Relaxed crystal structures

CaFeSi2O6 (C2/c), relaxed in PBE:
{"group": "C2/c", "cell": {"a": 10.035, "b": 8.987, "c": 5.251, "beta": 104.15}, "sites": [["Ca", "4e", 0, 0.1987, 0.25], ["Fe", "4e", 0, 0.5823, 0.25], ["Si", "8f", 0.2107, 0.0955, 0.7655], ["O", "8f", 0.1227, 0.4055, 0.1559], ["O", "8f", 0.1336, 0.2498, 0.6728], ["O", "8f", 0.1495, 0.021, 0.0082]]}

LiScSi2O6 (C2/c), relaxed in PBE:
{"group": "C2/c", "cell": {"a": 9.929, "b": 9.075, "c": 5.413, "beta": 110.68}, "sites": [["Li", "4e", 0, 0.256, 0.25], ["Sc", "4e", 0, 0.6086, 0.25], ["Si", "8f", 0.2015, 0.0865, 0.7219], ["O", "8f", 0.1205, 0.4154, 0.1574], ["O", "8f", 0.1271, 0.2474, 0.6527], ["O", "8f", 0.1469, 0.0065, -0.0569]]}

LaScAl2O6 (C2/c), relaxed in PBE:
{"group": "C2/c", "cell": {"a": 10.203, "b": 9.213, "c": 5.619, "beta": 105.21}, "sites": [["La", "4e", 0, 0.1828, 0.25], ["Sc", "4e", 0, 0.5927, 0.25], ["Al", "8f", 0.2121, 0.0947, 0.7809], ["O", "8f", 0.1078, 0.4062, 0.1303], ["O", "8f", 0.1301, 0.2582, 0.6653], ["O", "8f", 0.1464, 0.024, 0.0218]]}

ScAlO3 (C2/c), relaxed in PBE:
{"group": "C2/c", "cell": {"a": 9.683, "b": 9.057, "c": 5.325, "beta": 100.65}, "sites": [["Sc", "4e", 0, 0.214, 0.25], ["Sc", "4e", 0, 0.5986, 0.25], ["Al", "8f", 0.1963, 0.0898, 0.7997], ["O", "8f", 0.1149, 0.406, 0.1294], ["O", "8f", 0.115, 0.2399, 0.6187], ["O", "8f", 0.1419, 0.0692, 0.104]]}

Sc2O3 (C2/c), relaxed in PBE:
{"group": "C2/c", "cell": {"a": 10.314, "b": 9.268, "c": 5.519, "beta": 96.75}, "sites": [["Sc", "4e", 0, 0.2276, 0.25], ["Sc", "4e", 0, 0.5912, 0.25], ["Sc", "8f", 0.1974, 0.0996, 0.7899], ["O", "8f", 0.1065, 0.4099, 0.1108], ["O", "8f", 0.1073, 0.2548, 0.5935], ["O", "8f", 0.1362, 0.083, 0.1196]]}

Sc2O3 (C2/c), relaxed in PBE:
{"group": "C2/c", "cell": {"a": 5.741, "b": 8.94, "c": 10.098, "beta": 98.92}, "sites": [["Sc", "4e", 0, 0.3833, 0.25], ["Sc", "4e", 0, 0.7422, 0.25], ["Sc", "8f", 0.2379, 0.0672, -0.001], ["O", "8f", 0.1795, 0.2553, 0.1279], ["O", "8f", 0.064, 0.5574, 0.1245], ["O", "8f", 0.1216, 0.9051, 0.119]]}

LuSc3O6 (C2/c), relaxed in PBE:
{"group": "C2/c", "cell": {"a": 5.868, "b": 8.963, "c": 10.264, "beta": 100.54}, "sites": [["Lu", "4e", 0, 0.375, 0.25], ["Sc", "4e", 0, 0.7387, 0.25], ["Sc", "8f", 0.2371, 0.066, -0.0026], ["O", "8f", 0.1889, 0.2518, 0.1232], ["O", "8f", 0.0655, 0.5603, 0.1226], ["O", "8f", 0.1203, 0.9061, 0.1189]]}

Sc2O3 (Fddd), relaxed in PBE:
{"group": "Fddd", "origin": 2, "cell": {"a": 6.111, "b": 9.32, "c": 18.247}, "sites": [["Sc", "8a", 0.125, 0.125, 0.125], ["Sc", "8b", 0.125, 0.125, 0.625], ["Sc", "16g", 0.125, 0.125, 0.2968], ["O", "16f", 0.125, 0.3854, 0.125], ["O", "32h", 0.1123, 0.3453, 0.2987]]}

Sc2O3 (Immm), relaxed in PBE:
{"group": "Immm", "cell": {"a": 3.14, "b": 9.981, "c": 4.075}, "sites": [["Sc", "4g", 0, 0.3468, 0], ["O", "2c", 0, 0, 0.5], ["O", "4h", 0, 0.2933, 0.5]]}

LuSc3O6 (C2/c), relaxed in PBE:
{"group": "C2/c", "cell": {"a": 10.434, "b": 10.174, "c": 5.205, "beta": 104.51}, "sites": [["Lu", "4e", 0, 0.6044, 0.25], ["Sc", "4e", 0, 0.9091, 0.25], ["Sc", "8f", 0.2528, 0.5965, -0.0018], ["O", "8f", 0.1312, 0.458, 0.131], ["O", "8f", 0.1277, 0.2441, 0.6196], ["O", "8f", 0.1232, 0.0422, 0.1238]]}
